Relaxed surfaces of Pt3SbPb2 (Cmcm)

Miller indices refer to the conventional cell with roughly a = 12.8 Å, b = 7.4 Å, c = 5.5 Å. A slab's termination, or an adsorbate's site, needn't be the most stable one. Unless it was free, the lattice is the bulk crystal's, which may come from another functional.

A (100) slab (8 Pb, 12 Pt and 4 Sb atoms), relaxed in r2SCAN:
24
Lattice="5.5217 0 0 0 7.3876 0 0 0 25.2521" pbc="T T F"
Pb 4.141 2.357 7.129
Pb 1.38 5.031 7.129
Pt 0 0 7.75
Pt 2.761 0 7.75
Pt 0 3.694 9.321
Pt 2.761 3.694 9.321
Sb 1.38 1.375 9.48
Sb 4.141 6.013 9.48
Pt 0 0 11.433
Pt 2.761 0 11.433
Pb 4.141 2.499 11.571
Pb 1.38 4.889 11.571
Pb 1.38 1.195 13.681
Pb 4.141 6.193 13.681
Pt 0 3.694 13.819
Pt 2.761 3.694 13.819
Sb 4.141 2.319 15.772
Sb 1.38 5.069 15.772
Pt 0 0 15.931
Pt 2.761 0 15.931
Pt 0 3.694 17.503
Pt 2.761 3.694 17.503
Pb 1.38 1.337 18.123
Pb 4.141 6.051 18.123

A (010) slab (12 Pb, 18 Pt and 6 Sb atoms), relaxed in r2SCAN:
36
Lattice="5.5217 0 0 0 12.8354 0 0 0 24.4241" pbc="T T F"
Sb 1.38 0 7.421
Pb 1.38 4.225 7.402
Pb 1.38 8.61 7.402
Pt 2.768 1.953 8.624
Pt 5.514 1.953 8.624
Pt 2.768 10.882 8.624
Pt 5.514 10.882 8.624
Pt 0.006 6.418 8.724
Pt 2.755 6.418 8.724
Pb 4.141 4.199 9.657
Pb 4.141 8.637 9.657
Sb 4.141 0 9.837
Pb 1.38 2.221 11.045
Sb 1.38 6.418 10.98
Pb 1.38 10.615 11.045
Pt 0 0 12.212
Pt 2.761 0 12.212
Pt 0 4.46 12.212
Pt 2.761 4.46 12.212
Pt 0 8.375 12.212
Pt 2.761 8.375 12.212
Pb 4.141 2.221 13.379
Sb 4.141 6.418 13.445
Pb 4.141 10.615 13.379
Sb 1.38 0 14.587
Pb 1.38 4.199 14.768
Pb 1.38 8.637 14.768
Pt 2.767 6.418 15.7
Pt 5.516 6.418 15.7
Pt 0.007 1.953 15.8
Pt 2.753 1.953 15.8
Pt 0.007 10.882 15.8
Pt 2.753 10.882 15.8
Sb 4.141 0 17.004
Pb 4.141 4.225 17.022
Pb 4.141 8.61 17.022

A (310) slab (12 Pb, 18 Pt and 6 Sb atoms), relaxed in r2SCAN:
36
Lattice="5.5217 0 0 0 12.8056 0 0 0 24.4453" pbc="T T F"
Pb 4.141 10.684 7.343
Pb 4.141 6.442 7.41
Sb 4.141 2.099 7.469
Pt 0.007 0.097 8.629
Pt 2.754 0.097 8.629
Pt 0.01 4.137 8.558
Pt 2.751 4.137 8.558
Pt 0 8.605 8.769
Pt 2.761 8.605 8.769
Sb 1.38 10.767 9.57
Pb 1.38 6.334 9.654
Pb 1.38 2.159 9.943
Pb 4.141 4.279 10.995
Sb 4.141 8.464 11.032
Pb 4.141 0.111 11.072
Pt 0.011 10.601 11.959
Pt 2.75 10.601 11.959
Pt 0 6.433 12.223
Pt 2.761 6.433 12.223
Pt 2.772 2.264 12.487
Pt 5.511 2.264 12.487
Sb 1.38 4.401 13.414
Pb 1.38 8.586 13.45
Pb 1.38 12.754 13.373
Pb 4.141 10.706 14.502
Pb 4.141 6.531 14.792
Sb 4.141 2.099 14.875
Pt 0 4.26 15.676
Pt 2.76 4.26 15.676
Pt 2.768 12.769 15.816
Pt 5.515 12.769 15.816
Pt 2.771 8.728 15.888
Pt 5.512 8.728 15.888
Pb 1.38 6.423 17.035
Sb 1.38 10.766 16.977
Pb 1.38 2.181 17.102

A (110) slab (8 Pb, 12 Pt and 4 Sb atoms), relaxed in r2SCAN with the first 8 atoms held:
24
Lattice="5.5217 0 0 0 7.4048 0 0 0 25.222" pbc="T T F"
Pt 0 3.571 11.45
Pt 2.761 3.571 11.45
Pb 1.38 6.123 11.539
Sb 4.141 1.224 11.609
Pb 4.141 4.929 13.613
Pt 0 0.034 13.677
Pt 2.761 0.034 13.677
Pb 1.38 2.544 13.741
Pb 4.141 1.332 7.138
Pb 1.38 6.186 7.264
Pt 0.004 3.726 7.557
Pt 2.756 3.726 7.557
Pt 2.763 0.178 9.443
Pt 5.52 0.178 9.443
Sb 1.38 2.475 9.387
Pb 4.141 5.104 9.458
Sb 1.38 6.196 15.658
Pb 4.141 1.418 15.814
Pt 0.009 3.907 15.969
Pt 2.752 3.907 15.969
Pt 0.016 7.263 17.594
Pt 2.745 7.263 17.594
Sb 4.141 5.047 18.002
Pb 1.38 2.334 18.064
